Relaxed structures from a DFT study of SiH2(NHtBu)2 adsorbed on Ru(0001), with a quarter layer of O in hcp hollows (2×2)

They can include metastable forms and reference structures, such as a clean host or a free molecule. Learned potentials proposed many of the starting structures, and made any amorphous part.

A slab (C8H22N2O7Ru112Si), relaxed in rev-vdW-DF2 with the first 56 atoms held:
152
Lattice="14.3468 0 0 -7.1734 12.4247 0 0 0 31.1643" pbc="T T F"
Ru 4.099 0.592 5.027
Ru 11.272 0.592 5.027
Ru -0.513 1.479 5.027
Ru 6.661 1.479 5.027
Ru 2.05 2.366 5.027
Ru 9.223 2.366 5.027
Ru 4.611 3.254 5.027
Ru 11.785 3.254 5.027
Ru 0 4.142 5.027
Ru 7.174 4.142 5.027
Ru 2.562 5.029 5.027
Ru 9.735 5.029 5.027
Ru -2.05 5.916 5.027
Ru 5.124 5.916 5.027
Ru 0.513 6.804 5.027
Ru 7.686 6.804 5.027
Ru -4.099 7.692 5.027
Ru 3.074 7.692 5.027
Ru -1.537 8.579 5.027
Ru 5.637 8.579 5.027
Ru 1.024 9.466 5.027
Ru 8.198 9.466 5.027
Ru -3.587 10.354 5.027
Ru 3.587 10.354 5.027
Ru -1.024 11.241 5.027
Ru 6.148 11.241 5.027
Ru -5.636 12.129 5.027
Ru 1.537 12.129 5.027
Ru 5.636 0.296 7.164
Ru 12.809 0.296 7.164
Ru 1.024 1.183 7.164
Ru 8.198 1.183 7.164
Ru 3.587 2.071 7.164
Ru 10.76 2.071 7.164
Ru -1.024 2.959 7.164
Ru 6.148 2.959 7.164
Ru 1.537 3.845 7.164
Ru 8.711 3.845 7.164
Ru 4.099 4.733 7.164
Ru 11.272 4.733 7.164
Ru -0.513 5.621 7.164
Ru 6.661 5.621 7.164
Ru 2.05 6.508 7.164
Ru 9.223 6.508 7.164
Ru -2.562 7.396 7.164
Ru 4.611 7.396 7.164
Ru 0 8.283 7.164
Ru 7.174 8.283 7.164
Ru -4.611 9.17 7.164
Ru 2.561 9.17 7.164
Ru -2.05 10.058 7.164
Ru 5.124 10.058 7.164
Ru 0.513 10.946 7.164
Ru 7.686 10.946 7.164
Ru -4.099 11.833 7.164
Ru 3.074 11.833 7.164
Ru 4.098 0.59 9.27
Ru 11.291 0.613 9.322
Ru -0.538 1.483 9.326
Ru 6.668 1.454 9.32
Ru 2.068 2.387 9.325
Ru 9.222 2.362 9.273
Ru 11.793 3.227 9.323
Ru 4.583 3.259 9.325
Ru 0.001 4.141 9.27
Ru 7.189 4.162 9.323
Ru 2.571 5 9.324
Ru 9.707 5.035 9.323
Ru -2.034 5.935 9.322
Ru 5.124 5.913 9.269
Ru 0.483 6.806 9.322
Ru 7.694 6.776 9.323
Ru -4.1 7.689 9.271
Ru 3.089 7.711 9.323
Ru -1.532 8.55 9.32
Ru 5.611 8.582 9.323
Ru 1.025 9.467 9.274
Ru 8.217 9.485 9.323
Ru 3.591 10.324 9.319
Ru -3.615 10.358 9.324
Ru 6.147 11.239 9.268
Ru -1.008 11.259 9.321
Ru -5.627 12.101 9.323
Ru 1.509 12.13 9.319
Ru 1.027 1.182 11.335
Ru 6.147 2.958 11.334
Ru 11.27 4.733 11.333
Ru 2.047 6.506 11.334
Ru 7.174 8.281 11.334
Ru -2.052 10.055 11.333
Ru 5.724 0.278 11.421
Ru 12.795 0.385 11.423
Ru 8.135 1.121 11.419
Ru 10.855 2.069 11.425
Ru 3.559 2.154 11.433
Ru -1.08 2.893 11.43
Ru 1.63 3.827 11.434
Ru 8.678 3.935 11.43
Ru 4.042 4.667 11.433
Ru 6.75 5.603 11.435
Ru -0.542 5.7 11.431
Ru 9.166 6.442 11.431
Ru -2.474 7.377 11.432
Ru 4.584 7.475 11.423
Ru -0.066 8.207 11.424
Ru 2.652 9.139 11.427
Ru -4.641 9.252 11.432
Ru 5.076 9.985 11.419
Ru 7.781 10.926 11.431
Ru 0.471 11.025 11.428
Ru -4.154 11.767 11.431
Ru 3.086 11.834 11.37
O 4.104 0.59 12.573
O 9.227 2.378 12.578
O 0.002 4.139 12.57
O 5.123 5.919 12.575
O -4.1 7.689 12.571
O 1.005 9.45 12.568
O 6.157 11.243 12.564
H 3.442 12.021 13.093
H 8.707 1.064 14.108
H 5.071 8.936 14.114
H 6.232 1.394 14.26
H 3.084 7.414 14.303
H -0.952 11.288 14.322
H 1.881 9.547 14.405
Si 2.861 11.653 14.54
N 8.59 0.15 14.557
N 2.654 10.008 14.892
C 4.988 9.184 15.185
C 6.642 1.409 15.283
H 5.388 10.198 15.333
H 4.029 12.167 15.313
H 7.252 2.319 15.402
C 3.015 7.653 15.377
C -0.566 11.328 15.353
C 7.478 0.153 15.547
H 0.008 10.411 15.545
C 3.529 9.071 15.646
H 1.964 7.55 15.692
H 5.623 8.481 15.747
H 3.614 6.914 15.926
H 5.798 1.465 15.984
H -1.423 11.348 16.044
C 8.033 0.19 16.98
H 8.66 1.082 17.128
C 3.433 9.385 17.148
H 1.468 11.721 17.187
H 3.782 10.408 17.354
H 2.393 9.294 17.495
H 7.213 0.216 17.713
H 4.057 8.69 17.73

A slab (C8H22N2O7Ru112Si), relaxed in vdW-DF2 with the first 56 atoms held:
152
Lattice="14.7878 0 0 -7.3939 12.8066 0 0 0 32.1222" pbc="T T F"
Ru 4.225 0.61 5.181
Ru 11.619 0.61 5.181
Ru -0.529 1.524 5.181
Ru 6.866 1.524 5.181
Ru 2.113 2.439 5.181
Ru 9.506 2.439 5.181
Ru 4.753 3.354 5.181
Ru 12.147 3.354 5.181
Ru 0 4.269 5.181
Ru 7.394 4.269 5.181
Ru 2.64 5.184 5.181
Ru 10.035 5.184 5.181
Ru -2.113 6.098 5.181
Ru 5.282 6.098 5.181
Ru 0.528 7.013 5.181
Ru 7.922 7.013 5.181
Ru -4.225 7.928 5.181
Ru 3.169 7.928 5.181
Ru -1.584 8.843 5.181
Ru 5.81 8.843 5.181
Ru 1.056 9.757 5.181
Ru 8.45 9.757 5.181
Ru -3.697 10.672 5.181
Ru 3.697 10.672 5.181
Ru -1.056 11.587 5.181
Ru 6.337 11.587 5.181
Ru -5.809 12.502 5.181
Ru 1.584 12.502 5.181
Ru 5.809 0.305 7.384
Ru 13.203 0.305 7.384
Ru 1.056 1.22 7.384
Ru 8.45 1.22 7.384
Ru 3.697 2.135 7.384
Ru 11.09 2.135 7.384
Ru -1.056 3.05 7.384
Ru 6.337 3.05 7.384
Ru 1.584 3.963 7.384
Ru 8.979 3.963 7.384
Ru 4.225 4.878 7.384
Ru 11.619 4.878 7.384
Ru -0.528 5.793 7.384
Ru 6.866 5.793 7.384
Ru 2.113 6.708 7.384
Ru 9.506 6.708 7.384
Ru -2.641 7.623 7.384
Ru 4.753 7.623 7.384
Ru 0 8.537 7.384
Ru 7.394 8.537 7.384
Ru -4.753 9.452 7.384
Ru 2.64 9.452 7.384
Ru -2.113 10.367 7.384
Ru 5.282 10.367 7.384
Ru 0.528 11.282 7.384
Ru 7.922 11.282 7.384
Ru -4.225 12.197 7.384
Ru 3.169 12.197 7.384
Ru 4.222 0.608 9.546
Ru 9.505 2.436 9.548
Ru 0 4.268 9.547
Ru 5.28 6.095 9.546
Ru -4.227 7.926 9.548
Ru 1.055 9.757 9.547
Ru 6.335 11.585 9.545
Ru 11.64 0.636 9.615
Ru -0.56 1.53 9.616
Ru 6.874 1.494 9.61
Ru 2.134 2.464 9.615
Ru 12.156 3.322 9.614
Ru 4.718 3.36 9.616
Ru 7.413 4.295 9.614
Ru 2.65 5.149 9.614
Ru 10 5.191 9.614
Ru -2.093 6.122 9.614
Ru 0.492 7.017 9.613
Ru 7.931 6.979 9.614
Ru 3.187 7.952 9.611
Ru -1.578 8.808 9.612
Ru 5.778 8.848 9.612
Ru 8.472 9.782 9.614
Ru 3.703 10.639 9.61
Ru -3.732 10.678 9.615
Ru -1.037 11.61 9.61
Ru -5.8 12.468 9.614
Ru 1.553 12.505 9.611
Ru 1.058 1.219 11.676
Ru 6.336 3.049 11.675
Ru 11.616 4.879 11.674
Ru 2.109 6.706 11.674
Ru 7.394 8.535 11.674
Ru -2.116 10.364 11.673
Ru 3.176 12.198 11.713
Ru 5.911 0.284 11.779
Ru 13.182 0.409 11.779
Ru 8.371 1.146 11.769
Ru 11.2 2.13 11.78
Ru 3.663 2.233 11.79
Ru -1.122 2.973 11.784
Ru 1.691 3.943 11.791
Ru 8.94 4.067 11.788
Ru 4.156 4.801 11.789
Ru 6.969 5.773 11.791
Ru -0.563 5.891 11.787
Ru 9.438 6.629 11.787
Ru -2.537 7.602 11.789
Ru 4.718 7.718 11.778
Ru -0.075 8.454 11.784
Ru 2.743 9.417 11.775
Ru -4.789 9.55 11.788
Ru 5.222 10.28 11.771
Ru 8.031 11.26 11.789
Ru 0.478 11.375 11.775
Ru -4.293 12.119 11.788
O 4.23 0.609 12.917
O 9.507 2.442 12.919
O 0.001 4.268 12.914
O 5.279 6.103 12.918
O -4.226 7.927 12.914
O 1.045 9.753 12.917
O 6.338 11.586 12.908
H 3.328 12.244 13.568
H 9.056 1.163 14.637
H 4.961 9.196 14.666
H 6.668 1.736 14.89
H 2.861 7.788 14.918
H -0.938 12.006 14.916
H 1.834 10.014 14.976
Si 2.926 12.072 15.079
N 8.951 0.301 15.165
N 2.61 10.442 15.473
C 4.916 9.446 15.729
H 4.162 12.51 15.762
C 7.076 1.705 15.905
H 5.387 10.421 15.869
C -0.549 11.996 15.938
H 7.75 2.558 16.034
C 2.827 8.046 15.981
H -0.049 11.04 16.108
C 7.82 0.373 16.157
C 3.448 9.44 16.226
H 1.784 8.02 16.311
H 5.503 8.704 16.277
H 3.379 7.281 16.531
H 6.246 1.814 16.605
H -1.394 12.066 16.628
C 8.368 0.347 17.606
C 3.406 9.777 17.738
H 9.056 1.181 17.771
H 1.506 12.221 17.805
H 3.82 10.771 17.925
H 2.378 9.757 18.107
H 7.551 0.426 18.327
H 3.994 9.053 18.309

A slab (C8H22N2O7Ru112Si), relaxed in rev-vdW-DF2 with the first 56 atoms held:
152
Lattice="14.3468 0 0 -7.1734 12.4247 0 0 0 31.1643" pbc="T T F"
Ru 4.099 0.592 5.027
Ru 11.272 0.592 5.027
Ru -0.513 1.479 5.027
Ru 6.661 1.479 5.027
Ru 2.05 2.366 5.027
Ru 9.223 2.366 5.027
Ru 4.611 3.254 5.027
Ru 11.785 3.254 5.027
Ru 0 4.142 5.027
Ru 7.174 4.142 5.027
Ru 2.562 5.029 5.027
Ru 9.735 5.029 5.027
Ru -2.05 5.916 5.027
Ru 5.124 5.916 5.027
Ru 0.513 6.804 5.027
Ru 7.686 6.804 5.027
Ru -4.099 7.692 5.027
Ru 3.074 7.692 5.027
Ru -1.537 8.579 5.027
Ru 5.637 8.579 5.027
Ru 1.024 9.466 5.027
Ru 8.198 9.466 5.027
Ru -3.587 10.354 5.027
Ru 3.587 10.354 5.027
Ru -1.024 11.241 5.027
Ru 6.148 11.241 5.027
Ru -5.636 12.129 5.027
Ru 1.537 12.129 5.027
Ru 5.636 0.296 7.164
Ru 12.809 0.296 7.164
Ru 1.024 1.183 7.164
Ru 8.198 1.183 7.164
Ru 3.587 2.071 7.164
Ru 10.76 2.071 7.164
Ru -1.024 2.959 7.164
Ru 6.148 2.959 7.164
Ru 1.537 3.845 7.164
Ru 8.711 3.845 7.164
Ru 4.099 4.733 7.164
Ru 11.272 4.733 7.164
Ru -0.513 5.621 7.164
Ru 6.661 5.621 7.164
Ru 2.05 6.508 7.164
Ru 9.223 6.508 7.164
Ru -2.562 7.396 7.164
Ru 4.611 7.396 7.164
Ru 0 8.283 7.164
Ru 7.174 8.283 7.164
Ru -4.611 9.17 7.164
Ru 2.561 9.17 7.164
Ru -2.05 10.058 7.164
Ru 5.124 10.058 7.164
Ru 0.513 10.946 7.164
Ru 7.686 10.946 7.164
Ru -4.099 11.833 7.164
Ru 3.074 11.833 7.164
Ru 4.102 0.593 9.269
Ru 11.283 0.603 9.305
Ru -0.54 1.481 9.323
Ru 6.665 1.459 9.317
Ru 2.061 2.386 9.324
Ru 9.221 2.362 9.265
Ru 11.787 3.226 9.326
Ru 4.578 3.26 9.322
Ru -0.003 4.139 9.267
Ru 7.191 4.165 9.317
Ru 2.559 5.011 9.326
Ru 9.71 5.039 9.32
Ru -2.035 5.928 9.327
Ru 5.126 5.919 9.272
Ru 0.49 6.798 9.306
Ru 7.695 6.777 9.317
Ru -4.098 7.69 9.263
Ru 3.092 7.689 9.294
Ru -1.537 8.553 9.303
Ru 5.612 8.586 9.327
Ru 1.028 9.477 9.31
Ru 8.224 9.486 9.32
Ru 3.599 10.331 9.286
Ru -3.6 10.356 9.332
Ru 6.138 11.237 9.273
Ru -1.021 11.265 9.312
Ru -5.62 12.104 9.322
Ru 1.518 12.137 9.313
Ru 1.024 1.183 11.333
Ru 6.142 2.97 11.329
Ru 11.268 4.729 11.335
Ru 2.033 6.532 11.332
Ru -0.02 8.231 11.343
Ru -2.017 10.046 11.345
Ru 5.71 0.312 11.41
Ru 12.791 0.384 11.422
Ru 8.137 1.172 11.4
Ru 10.848 2.061 11.432
Ru 3.551 2.159 11.431
Ru -1.083 2.896 11.425
Ru 1.621 3.831 11.437
Ru 8.68 3.942 11.424
Ru 4.036 4.663 11.426
Ru 6.754 5.602 11.429
Ru -0.546 5.701 11.429
Ru 9.17 6.449 11.428
Ru -2.482 7.364 11.414
Ru 4.589 7.436 11.437
Ru 7.196 8.28 11.353
Ru 2.583 9.136 11.374
Ru -4.639 9.252 11.432
Ru 5.096 10.027 11.445
Ru 7.791 10.93 11.424
Ru 0.479 11.005 11.435
Ru -4.149 11.773 11.43
Ru 3.035 11.825 11.433
H 5.698 8.571 12.476
O 4.096 0.597 12.577
O 9.213 2.407 12.578
O -0.006 4.138 12.571
O 5.119 5.859 12.576
O -4.088 7.695 12.575
O 6.197 11.295 12.572
H 10.256 0 12.967
O 2.541 9.134 13.399
H -1.896 10.197 13.382
H -0.683 8.822 13.648
Si 2.498 10.761 13.605
N 0.729 11.197 13.702
H 0.667 12.224 13.745
C -1.221 9.665 14.114
H 12.171 0.764 14.222
H -1.59 12.379 14.455
H 9.699 1.216 14.688
C -0.259 10.668 14.74
H -1.912 9.245 14.862
N 3.398 11.037 15.045
H 5.914 12.049 15.23
C 12.301 0.394 15.251
H 3.964 10.22 15.287
C -1.054 11.866 15.269
H 1.048 9.097 15.521
C 9.888 0.884 15.722
H 6.781 0.166 15.767
C 3.811 12.24 15.795
H 12.646 1.235 15.872
C 0.465 9.953 15.89
H -1.8 11.53 16.003
H 8.949 0.513 16.157
H 10.196 1.774 16.289
H 1.149 10.633 16.413
H -0.281 9.584 16.61
H 4.796 11.048 17.334
C 4.014 11.819 17.258
H 3.084 11.41 17.681
H 11.501 0.254 17.869

A slab (C8H22N2O7Ru112Si), relaxed in vdW-DF2 with the first 56 atoms held:
152
Lattice="14.7878 0 0 -7.3939 12.8066 0 0 0 32.1222" pbc="T T F"
Ru 4.225 0.61 5.181
Ru 11.619 0.61 5.181
Ru -0.529 1.524 5.181
Ru 6.866 1.524 5.181
Ru 2.113 2.439 5.181
Ru 9.506 2.439 5.181
Ru 4.753 3.354 5.181
Ru 12.147 3.354 5.181
Ru 0 4.269 5.181
Ru 7.394 4.269 5.181
Ru 2.64 5.184 5.181
Ru 10.035 5.184 5.181
Ru -2.113 6.098 5.181
Ru 5.282 6.098 5.181
Ru 0.528 7.013 5.181
Ru 7.922 7.013 5.181
Ru -4.225 7.928 5.181
Ru 3.169 7.928 5.181
Ru -1.584 8.843 5.181
Ru 5.81 8.843 5.181
Ru 1.056 9.757 5.181
Ru 8.45 9.757 5.181
Ru -3.697 10.672 5.181
Ru 3.697 10.672 5.181
Ru -1.056 11.587 5.181
Ru 6.337 11.587 5.181
Ru -5.809 12.502 5.181
Ru 1.584 12.502 5.181
Ru 5.809 0.305 7.384
Ru 13.203 0.305 7.384
Ru 1.056 1.22 7.384
Ru 8.45 1.22 7.384
Ru 3.697 2.135 7.384
Ru 11.09 2.135 7.384
Ru -1.056 3.05 7.384
Ru 6.337 3.05 7.384
Ru 1.584 3.963 7.384
Ru 8.979 3.963 7.384
Ru 4.225 4.878 7.384
Ru 11.619 4.878 7.384
Ru -0.528 5.793 7.384
Ru 6.866 5.793 7.384
Ru 2.113 6.708 7.384
Ru 9.506 6.708 7.384
Ru -2.641 7.623 7.384
Ru 4.753 7.623 7.384
Ru 0 8.537 7.384
Ru 7.394 8.537 7.384
Ru -4.753 9.452 7.384
Ru 2.64 9.452 7.384
Ru -2.113 10.367 7.384
Ru 5.282 10.367 7.384
Ru 0.528 11.282 7.384
Ru 7.922 11.282 7.384
Ru -4.225 12.197 7.384
Ru 3.169 12.197 7.384
Ru 4.228 0.612 9.545
Ru 9.501 2.435 9.542
Ru -0.003 4.268 9.542
Ru 5.282 6.102 9.549
Ru -4.226 7.926 9.54
Ru 6.332 11.582 9.547
Ru 11.631 0.628 9.609
Ru -0.562 1.528 9.613
Ru 6.872 1.496 9.607
Ru 2.128 2.465 9.615
Ru 12.153 3.321 9.616
Ru 4.712 3.361 9.611
Ru 7.418 4.295 9.608
Ru 2.639 5.162 9.615
Ru 10.005 5.193 9.611
Ru -2.094 6.117 9.617
Ru 0.504 7.007 9.59
Ru 7.935 6.977 9.608
Ru 3.188 7.929 9.587
Ru -1.583 8.815 9.59
Ru 5.779 8.847 9.613
Ru 1.063 9.767 9.611
Ru 8.48 9.784 9.61
Ru 3.707 10.643 9.583
Ru -3.713 10.674 9.619
Ru -1.048 11.611 9.605
Ru -5.793 12.47 9.612
Ru 1.55 12.513 9.598
Ru 1.057 1.22 11.674
Ru 6.332 3.059 11.668
Ru 11.616 4.876 11.677
Ru 2.092 6.74 11.674
Ru -0.027 8.482 11.69
Ru 7.426 8.531 11.698
Ru 2.67 9.425 11.746
Ru -2.075 10.35 11.676
Ru 3.145 12.178 11.693
Ru 5.9 0.311 11.766
Ru 13.176 0.413 11.774
Ru 8.373 1.188 11.755
Ru 11.196 2.118 11.785
Ru 3.654 2.241 11.785
Ru -1.125 2.975 11.782
Ru 1.685 3.951 11.793
Ru 8.948 4.067 11.786
Ru 4.151 4.798 11.78
Ru 6.978 5.766 11.785
Ru -0.565 5.893 11.786
Ru 9.443 6.632 11.784
Ru -2.535 7.596 11.776
Ru 4.721 7.679 11.796
Ru -4.782 9.551 11.788
Ru 5.247 10.32 11.782
Ru 0.481 11.346 11.799
Ru 8.043 11.267 11.783
Ru -4.283 12.12 11.785
H 5.912 8.824 12.806
O 4.222 0.617 12.912
O 9.505 2.445 12.923
O -0.006 4.27 12.913
O 5.279 6.039 12.916
O -4.211 7.93 12.913
O 6.366 11.644 12.913
H 3.089 12.223 13.485
O 2.675 9.524 13.853
H -1.6 10.093 14.013
Si 2.525 11.04 14.379
N 0.803 11.548 14.384
H 0.756 12.568 14.366
H -0.278 9.043 14.577
H -1.738 12.51 14.714
H 12.715 0.323 14.928
C -0.979 9.826 14.879
H 10.297 1.14 15.178
C -0.245 11.064 15.42
H -1.651 9.416 15.637
C -1.244 12.221 15.642
N 3.45 11.269 15.807
C 12.736 0.082 15.992
H 4.07 10.483 15.991
H 6.655 0.292 16.056
H 6.037 12.055 16.13
C 10.349 0.879 16.238
H -2.017 11.913 16.35
H 13.126 0.948 16.535
C 3.928 12.512 16.502
H 9.342 0.654 16.597
H 1.104 9.853 16.674
H 10.7 1.766 16.769
C 0.404 10.684 16.776
H 0.935 11.527 17.217
H -0.386 10.38 17.466
C 3.984 12.21 18.02
H 4.655 11.369 18.218
H 2.995 11.954 18.404
H 11.752 0.27 18.571
